Relaxed surfaces of BAs (F-43m)

Miller indices refer to the conventional cell with roughly a = 4.8 Å. A slab's termination, or an adsorbate's site, needn't be the most stable one. Unless it was free, the lattice is the bulk crystal's, which may come from another functional.

A (311) slab (22 As and 22 B atoms), relaxed in PBEsol with the first 20 atoms held:
44
Lattice="5.8393 0 0 1.9464 6.4556 0 0 0 28.6148" pbc="T T F"
B 3.893 0.587 11.253
B 4.866 3.815 11.253
As 1.946 1.174 11.612
As 2.92 4.402 11.612
B 1.946 2.934 12.69
B 2.92 6.162 12.69
As 4.866 0.293 13.05
As 5.839 3.521 13.05
B 4.866 2.054 14.128
B 5.839 5.282 14.128
As 2.92 2.641 14.487
As 3.893 5.869 14.487
B 1.946 1.174 15.565
B 2.92 4.402 15.565
As 5.839 1.761 15.925
As 6.813 4.988 15.925
B 4.866 0.293 17.003
B 5.839 3.521 17.003
As 2.92 0.88 17.362
As 3.893 4.108 17.362
As 3.832 0.569 7.204
As 4.855 3.85 7.18
B 6.797 4.097 7.434
B 7.262 5.735 7.432
B 3.996 2.33 8.308
B 4.842 5.564 8.356
As 2.021 2.932 8.707
As 2.909 6.152 8.733
B 0.98 1.478 9.772
B 1.935 4.689 9.851
As 4.877 2.057 10.151
As 5.809 5.283 10.18
B 2.899 2.64 18.427
B 3.881 5.88 18.424
As 5.834 0.012 18.781
As 6.809 3.217 18.849
B 5.82 1.729 19.928
B 6.889 5 19.889
As 4.952 5.553 20.249
As 3.846 2.357 20.291
B 2.612 0.909 20.983
B 3.639 4.247 20.985
As 0.812 1.099 21.779
As 2.025 5.07 21.777

A (110) slab (9 As and 9 B atoms), relaxed in PBEsol:
18
Lattice="3.3713 0 0 0 4.7678 0 0 0 27.3653" pbc="T T F"
As 1.686 1.246 6.776
B 0 0.253 7.322
B 1.686 2.342 8.615
As 0 3.51 8.625
As 1.686 1.153 10.302
B 0 4.734 10.324
B 1.686 2.341 11.995
As 0 3.532 12
As 1.686 1.151 13.683
B 0 4.73 13.683
B 1.686 2.341 15.37
As 0 3.532 15.365
B 0 4.734 17.042
As 1.686 1.153 17.064
As 0 3.51 18.741
B 1.686 2.342 18.75
B 0 0.253 20.043
As 1.686 1.246 20.589

A (331) slab (14 As and 14 B atoms), relaxed in PBEsol with the first 12 atoms held:
28
Lattice="3.3713 0 0 1.6857 7.3477 0 0 0 28.3729" pbc="T T F"
As 3.371 4.641 11.315
B 1.686 3.48 11.589
As 0 0 12.409
B 3.371 6.188 12.682
As 1.686 2.707 13.503
B 3.371 1.547 13.776
As 3.371 5.414 14.597
B 1.686 4.254 14.87
As 3.371 0.773 15.69
B 3.371 6.961 15.964
As 1.686 3.48 16.784
B 3.371 2.32 17.058
As 1.687 1.19 6.805
B 3.373 0.364 7.554
As 3.373 3.892 7.963
B 1.688 2.753 8.248
As 1.686 6.523 9.153
B 3.372 5.364 9.397
As 1.686 1.951 10.195
B 3.372 0.785 10.489
As 3.372 6.211 17.901
B 1.686 5.047 18.13
As 3.372 1.551 18.982
B 1.686 0.406 19.278
B 3.372 3.218 20.062
As 1.686 4.245 20.154
B 1.686 6.058 21.002
As 3.372 7.132 21.317

A (211) slab (30 As and 30 B atoms), relaxed in PBEsol with the first 20 atoms held:
60
Lattice="6.7427 0 0 0 8.2581 0 0 0 27.5051" pbc="T T F"
As 1.686 0.688 11.806
As 5.057 0.688 11.806
B 1.686 2.753 11.806
B 5.057 2.753 11.806
B 0 0 12.779
B 3.371 0 12.779
As 0 6.194 12.779
As 3.371 6.194 12.779
As 1.686 3.441 13.753
As 5.057 3.441 13.753
B 1.686 5.505 13.753
B 5.057 5.505 13.753
As 0 0.688 14.726
As 3.371 0.688 14.726
B 0 2.753 14.726
B 3.371 2.753 14.726
B 1.686 0 15.699
B 5.057 0 15.699
As 1.686 6.194 15.699
As 5.057 6.194 15.699
As 3.423 6.196 6.85
As 6.691 6.196 6.85
B 4.207 7.919 7.392
B 5.907 7.919 7.392
As 5.057 3.371 7.765
B 1.686 5.599 7.816
B 5.057 5.42 7.875
As 1.686 3.559 8.092
As 3.38 0.73 8.892
As 6.734 0.73 8.892
B 3.414 2.797 8.86
B 6.7 2.797 8.86
B 1.686 0.013 9.817
As 1.686 6.201 9.843
As 5.057 6.166 9.839
B 5.057 8.251 9.9
As 3.373 3.454 10.84
As 6.741 3.454 10.84
B -0.001 5.509 10.824
B 3.372 5.509 10.824
As 0 3.444 16.68
As 3.371 3.444 16.68
B 3.373 5.505 16.663
B 6.741 5.505 16.663
As 1.686 0.665 17.628
B 1.686 2.721 17.624
B 5.057 2.723 17.615
As 5.057 0.676 17.688
B 0.022 0.017 18.65
B 3.349 0.017 18.65
As 3.383 6.208 18.661
As 6.731 6.208 18.661
B 5.057 5.376 19.359
B 1.686 5.474 19.365
As 5.057 3.377 19.639
As 1.686 3.532 19.652
B 0.063 2.503 20.174
B 3.309 2.503 20.174
As 0.389 0.617 20.654
As 2.983 0.617 20.654
